Relaxed crystal structures

Mg2Cr3VS8 (R-3m), relaxed in r2SCAN:
{"group": "R-3m", "cell": {"a": 7.218, "c": 17.662}, "sites": [["Mg", "6c", 0, 0, 0.3754], ["Cr", "9d", 0.5, 0, 0.5], ["V", "3a", 0, 0, 0], ["S", "6c", 0, 0, 0.2375], ["S", "18h", 0.1509, 0.8491, 0.0883]]}

CrVO(PO4) (C2/c), relaxed in r2SCAN:
{"group": "C2/c", "cell": {"a": 7.537, "b": 7.557, "c": 7.229, "beta": 121.84}, "sites": [["Cr", "4a", 0, 0, 0], ["V", "4d", 0.25, 0.25, 0.5], ["P", "4e", 0, 0.6293, 0.25], ["O", "4e", 0, 0.1087, 0.25], ["O", "8f", 0.9649, 0.7479, 0.4], ["O", "8f", 0.1903, 0.5073, 0.3724]]}

NiCrVO5 (C2/c), relaxed in r2SCAN:
{"group": "C2/c", "cell": {"a": 7.723, "b": 7.72, "c": 7.262, "beta": 121.05}, "sites": [["Cr", "4a", 0, 0, 0], ["Ni", "4d", 0.25, 0.25, 0.5], ["V", "4e", 0, 0.6214, 0.25], ["O", "4e", 0, 0.1066, 0.25], ["O", "8f", 0.9652, 0.7534, 0.4163], ["O", "8f", 0.2069, 0.49, 0.3776]]}

KCrVOS2 (Imma), relaxed in r2SCAN:
{"group": "Imma", "cell": {"a": 13.814, "b": 5.582, "c": 5.596}, "sites": [["K", "4c", 0.25, 0.25, 0.25], ["Cr", "4a", 0, 0, 0], ["V", "4b", 0, 0, 0.5], ["O", "4e", 0, 0.25, 0.2368], ["S", "8i", 0.114, 0.25, 0.7631]]}

BaCrVOS2 (Imma), relaxed in r2SCAN:
{"group": "Imma", "cell": {"a": 13.433, "b": 5.691, "c": 5.718}, "sites": [["Ba", "4c", 0.25, 0.25, 0.25], ["Cr", "4a", 0, 0, 0], ["V", "4b", 0, 0, 0.5], ["O", "4e", 0, 0.25, 0.2372], ["S", "8i", 0.1225, 0.25, 0.7341]]}

CrVOI2 (P42/mmc), relaxed in r2SCAN:
{"group": "P4_2/mmc", "cell": {"a": 4.089, "c": 14.834}, "sites": [["Cr", "2a", 0, 0, 0], ["V", "2b", 0.5, 0.5, 0], ["O", "2c", 0, 0.5, 0], ["I", "4i", 0, 0.5, 0.3626]]}

CrVSiO5 (C2/c), relaxed in r2SCAN:
{"group": "C2/c", "cell": {"a": 7.546, "b": 7.52, "c": 7.224, "beta": 121.17}, "sites": [["Cr", "4a", 0, 0, 0], ["V", "4d", 0.25, 0.25, 0.5], ["Si", "4e", 0, 0.6246, 0.25], ["O", "4e", 0, 0.1188, 0.25], ["O", "8f", 0.9498, 0.7511, 0.3982], ["O", "8f", 0.1984, 0.4956, 0.3869]]}

CrV(PO4)N (C2), relaxed in r2SCAN:
{"group": "C2", "cell": {"a": 7.506, "b": 7.511, "c": 7.171, "beta": 120.13}, "sites": [["Cr", "4c", 0.2398, 0, 0.2392], ["V", "4c", 0.0032, 0.2565, 0.2566], ["P", "2a", 0, 0.6321, 0], ["P", "2b", 0, 0.868, 0.5], ["O", "4c", 0.0534, 0.5113, 0.863], ["O", "4c", 0.0555, 0.9893, 0.3655], ["O", "4c", 0.1861, 0.7472, 0.6352], ["O", "4c", 0.186, 0.753, 0.1277], ["N", "2a", 0, 0.1192, 0], ["N", "2b", 0, 0.3475, 0.5]]}

CrVSiO4F (C2/c), relaxed in r2SCAN:
{"group": "C2/c", "cell": {"a": 7.543, "b": 7.532, "c": 7.627, "beta": 121.04}, "sites": [["Cr", "4a", 0, 0, 0], ["V", "4d", 0.25, 0.25, 0.5], ["Si", "4e", 0, 0.6301, 0.25], ["F", "4e", 0, 0.1246, 0.25], ["O", "8f", 0.945, 0.7546, 0.3905], ["O", "8f", 0.1982, 0.5025, 0.3919]]}

CrVBO5 (C2/c), relaxed in r2SCAN:
{"group": "C2/c", "cell": {"a": 7.075, "b": 7.108, "c": 6.995, "beta": 119.52}, "sites": [["Cr", "4a", 0, 0, 0], ["V", "4d", 0.25, 0.25, 0.5], ["B", "4e", 0, 0.6205, 0.25], ["O", "4e", 0, 0.1293, 0.25], ["O", "8f", 0.9362, 0.7424, 0.3792], ["O", "8f", 0.1862, 0.501, 0.3921]]}

Cr2V2O2(BO4)(PO4) (C2), relaxed in r2SCAN:
{"group": "C2", "cell": {"a": 7.334, "b": 7.309, "c": 7.1, "beta": 120.79}, "sites": [["Cr", "4c", -0.0091, 0, 0.7417], ["V", "4c", 0.2502, 0.2339, 0.2653], ["P", "2a", 0, 0.6176, 0], ["B", "2b", 0, 0.3673, 0.5], ["O", "2a", 0, 0.115, 0], ["O", "2b", 0, 0.8748, 0.5], ["O", "4c", 0.9506, 0.7404, 0.1426], ["O", "4c", 0.1921, 0.4933, 0.134], ["O", "4c", 0.0492, 0.2503, 0.3633], ["O", "4c", 0.8141, 0.4894, 0.3703]]}

Cr2V2O2(BO4)(PO4) (C2), relaxed in r2SCANh:
{"group": "C2", "cell": {"a": 7.337, "b": 7.304, "c": 7.079, "beta": 120.91}, "sites": [["Cr", "4c", -0.0087, 0, 0.7417], ["V", "4c", 0.2509, 0.2353, 0.265], ["P", "2a", 0, 0.6181, 0], ["B", "2b", 0, 0.3676, 0.5], ["O", "2a", 0, 0.1146, 0], ["O", "2b", 0, 0.876, 0.5], ["O", "4c", 0.9519, 0.7407, 0.1434], ["O", "4c", 0.192, 0.494, 0.1329], ["O", "4c", 0.0487, 0.2503, 0.3626], ["O", "4c", 0.8137, 0.4903, 0.3709]]}
